Relaxed structures: I41/amd Sn(100) on P63/mmc Hf(10-11)

2 cells of Sn(100) on 2 of Hf(10-11), with [001] along [1-210]; the film is strained by −0.1% and −1.8% in the plane and +0.9% along its normal. The learned potential PET-MAD placed the film on the substrate, for up to three pairs of terminations. DFT then relaxed up to 6 Å on each side of the interface, with the rest of the substrate held and the rest of the film rigid, and the same atoms of each slab alone.

The slab of P63/mmc Hf(10-11) alone (Hf20), relaxed in r2SCAN+rVV10:
20
Lattice="3.1827 0 0 0 11.4574 0 0 0 23.04" pbc="T T F"
Hf 0.001 1.159 6.58
Hf 1.592 6.888 6.58
Hf 3.179 4.307 6.947
Hf 1.587 10.035 6.947
Hf 1.594 2.428 8.831
Hf 0.003 8.157 8.831
Hf 1.589 5.523 9.305
Hf 3.18 11.252 9.305
Hf 0 3.735 11.318
Hf 1.591 9.464 11.318
Hf 1.591 1.092 11.721
Hf 0 6.82 11.721
Hf 1.591 5.089 13.755
Hf 0 10.818 13.755
Hf 0 2.465 14.157
Hf 1.592 8.193 14.157
Hf 1.592 0.59 16.079
Hf 0 6.319 16.079
Hf 1.591 3.734 16.475
Hf 0.001 9.463 16.475

The strained slab of I41/amd Sn(100) alone (Sn16), relaxed in r2SCAN+rVV10:
16
Lattice="3.1827 0 0 0 11.4574 0 0 0 22.4" pbc="T T F"
Sn 2.374 1.861 6.768
Sn 1.014 4.725 6.764
Sn 2.38 7.59 6.769
Sn 1.015 10.452 6.764
Sn 2.607 1.859 9.666
Sn 0.78 4.726 9.664
Sn 2.607 7.588 9.668
Sn 0.78 10.454 9.664
Sn 2.728 1.861 12.679
Sn 0.661 4.724 12.677
Sn 2.728 7.589 12.679
Sn 0.661 10.453 12.677
Sn 2.328 1.863 15.639
Sn 1.072 4.728 15.635
Sn 2.328 7.592 15.639
Sn 1.072 10.457 15.635
